Relaxed structures from a DFT study of the reaction O-H* + BBr3 → O-BBr2* + HBr (first ligand exchange) on α-cristobalite SiO2(101) with 4.9 single silanols per nm²

They can include metastable forms and reference structures, such as a clean host or a free molecule. Learned potentials proposed many of the starting structures, and made any amorphous part.

A slab (BBr2H15O64Si32), relaxed in r2SCAN+rVV10 with the first 40 atoms held:
114
Lattice="12.8567 0 0 -2.0524 12.6918 0 0 0 22.5" pbc="T T F"
H 7.08 2.814 6
H 3.353 5.987 6
H -0.375 9.16 6
H 8.755 12.333 6
H 1.73 0.184 6.474
H 10.859 3.357 6.474
H 7.132 6.53 6.474
H 3.405 9.703 6.474
O 5.86 1.102 7.332
O 2.133 4.275 7.332
O 11.262 7.448 7.332
O 7.535 10.621 7.332
Si 6.589 2.542 7.355
Si 2.862 5.715 7.355
Si -0.866 8.888 7.355
Si 8.264 12.061 7.355
Si 2.254 0.294 7.843
O 9.266 0.518 7.774
Si 11.383 3.467 7.843
O 5.539 3.691 7.774
Si 7.656 6.64 7.843
O 1.812 6.864 7.774
Si 3.929 9.813 7.843
O 10.942 10.037 7.774
O 0 2.816 7.898
O 9.129 5.989 7.898
O 5.402 9.162 7.898
O 1.675 12.335 7.898
Si 5.232 0.017 8.345
O 2.383 1.84 8.29
Si 1.505 3.19 8.345
O 11.512 5.013 8.29
Si 10.634 6.363 8.345
O 7.785 8.186 8.29
Si 6.907 9.536 8.345
O 4.058 11.358 8.29
O 7.806 2.577 8.414
O 4.078 5.75 8.414
O 0.351 8.923 8.414
O 9.48 12.096 8.414
Si 10.779 11.238 8.848
Si 9.108 1.72 8.851
O 10.408 2.677 8.864
Si 5.376 4.891 8.851
O 6.678 5.847 8.864
Si 1.649 8.064 8.852
O 2.952 9.021 8.865
O -0.773 12.191 8.865
O 5.244 0.645 9.833
O 1.545 3.849 9.815
O 10.643 7.01 9.823
O 6.925 10.157 9.833
O 5.183 4.297 10.34
O 10.57 10.66 10.339
O 8.945 1.141 10.352
O 1.448 7.495 10.35
O 0.147 2.157 11.226
Si 4.624 0.426 11.301
Si 0.895 3.592 11.262
O 9.218 5.377 11.286
Si 10.008 6.789 11.289
O 5.47 8.556 11.339
Si 6.305 9.94 11.303
O 1.819 11.688 11.343
O -0.144 4.774 11.609
O 9.008 8.003 11.646
O 5.311 11.18 11.625
O 3.608 1.624 11.658
Si -1.746 10.859 11.85
Si 9.48 1.385 11.864
Si 5.708 4.51 11.858
Si 1.96 7.66 11.877
O -0.282 10.193 12.007
O 10.942 0.751 12.099
O 7.172 3.867 12.054
O 3.433 7.033 12.059
O 9.59 2.95 12.214
O 5.841 6.08 12.206
O -1.581 12.423 12.221
O 2.087 9.219 12.306
O 5.827 0.478 12.388
Si 12.494 1.106 12.356
O 2.06 3.627 12.382
Si 8.697 4.291 12.374
O 11.2 6.793 12.381
Si 4.968 7.421 12.387
O 7.479 9.968 12.406
Si 1.237 10.591 12.377
Si 5.115 12.343 12.717
O 8.436 0.622 12.847
Si 3.379 2.782 12.774
O 4.668 3.753 12.842
Si -0.364 5.902 12.754
O 0.928 6.876 12.842
Si 8.811 9.129 12.804
O 10.085 10.122 12.85
O -0.145 1.77 13.827
O 1.399 11.278 13.847
O 8.79 4.887 13.875
O 5.236 7.899 13.914
H 0.755 1.73 14.178
O 3.005 2.132 14.216
H 9.663 5.096 14.228
O -0.71 5.199 14.177
O 4.879 11.579 14.157
H -0.366 4.315 14.337
O 8.665 8.489 14.277
H 4.756 8.639 14.301
H 7.861 7.997 14.465
H 3.634 1.523 14.62
H 1.191 10.748 14.62
B 4.194 11.716 15.277
Br 5.722 0.742 15.979
Br 3.748 10.132 16.29

A slab (BBr2H15O64Si32), relaxed in r2SCAN+rVV10 with the first 40 atoms held:
114
Lattice="12.8567 0 0 -2.0524 12.6918 0 0 0 22.5" pbc="T T F"
H 7.08 2.814 6
H 3.353 5.987 6
H -0.375 9.16 6
H 8.755 12.333 6
H 1.73 0.184 6.474
H 10.859 3.357 6.474
H 7.132 6.53 6.474
H 3.405 9.703 6.474
O 5.86 1.102 7.332
O 2.133 4.275 7.332
O 11.262 7.448 7.332
O 7.535 10.621 7.332
Si 6.589 2.542 7.355
Si 2.862 5.715 7.355
Si -0.866 8.888 7.355
Si 8.264 12.061 7.355
Si 2.254 0.294 7.843
O 9.266 0.518 7.774
Si 11.383 3.467 7.843
O 5.539 3.691 7.774
Si 7.656 6.64 7.843
O 1.812 6.864 7.774
Si 3.929 9.813 7.843
O 10.942 10.037 7.774
O 0 2.816 7.898
O 9.129 5.989 7.898
O 5.402 9.162 7.898
O 1.675 12.335 7.898
Si 5.232 0.017 8.345
O 2.383 1.84 8.29
Si 1.505 3.19 8.345
O 11.512 5.013 8.29
Si 10.634 6.363 8.345
O 7.785 8.186 8.29
Si 6.907 9.536 8.345
O 4.058 11.358 8.29
O 7.806 2.577 8.414
O 4.078 5.75 8.414
O 0.351 8.923 8.414
O 9.48 12.096 8.414
Si 9.108 1.721 8.849
Si 1.648 8.063 8.85
Si 10.778 11.238 8.849
O 10.409 2.677 8.862
Si 5.379 4.893 8.852
O 6.679 5.849 8.863
O 2.95 9.02 8.867
O -0.773 12.189 8.866
O 5.245 0.627 9.845
O 1.538 3.834 9.822
O 10.672 7.021 9.814
O 6.911 10.162 9.834
O 8.932 1.152 10.347
O 5.201 4.307 10.347
O 1.43 7.476 10.339
O 10.564 10.659 10.341
O 0.119 2.141 11.232
O 9.214 5.353 11.204
Si 4.615 0.41 11.312
Si 0.877 3.57 11.264
Si 9.999 6.767 11.252
O 5.451 8.555 11.312
Si 6.267 9.953 11.299
O 1.754 11.691 11.317
O -0.158 4.76 11.606
O 8.981 7.967 11.596
O 5.296 11.194 11.642
O 3.603 1.622 11.654
Si 9.434 1.383 11.87
Si 5.7 4.544 11.871
Si 1.936 7.644 11.866
Si 11.054 10.85 11.869
O 10.897 0.746 12.105
O 7.169 3.924 12.116
O 3.405 7.02 12.052
O -0.332 10.198 12.057
O 9.572 2.952 12.228
O 5.813 6.112 12.221
O -1.637 12.411 12.248
Si 8.714 4.314 12.349
O 2.051 9.214 12.253
Si 1.202 10.569 12.329
O 5.765 0.415 12.445
Si 12.444 1.103 12.364
O 2.039 3.597 12.389
O 11.162 6.769 12.377
Si 4.925 7.455 12.386
O 7.443 9.941 12.407
Si -0.39 5.89 12.745
O 8.377 0.648 12.832
Si 3.38 2.782 12.769
O 4.656 3.768 12.836
O 0.894 6.87 12.832
Si 8.756 9.071 12.764
O 10.02 10.081 12.836
Si 5.083 12.306 12.806
O -0.2 1.78 13.831
O 8.933 5.012 13.807
O 1.448 11.185 13.835
O 4.981 8.03 13.894
H 0.675 1.682 14.227
O 3.036 2.135 14.222
H 9.834 4.972 14.157
O -0.76 5.181 14.163
O 8.478 8.343 14.185
H 5.807 8.385 14.236
H 8.682 7.404 14.257
O 4.982 11.614 14.258
H -0.363 4.324 14.351
H 4.155 11.651 14.749
H 3.741 1.772 14.767
B 0.967 11.52 15.017
Br -0.854 11.289 15.539
Br 2.203 12.303 16.301
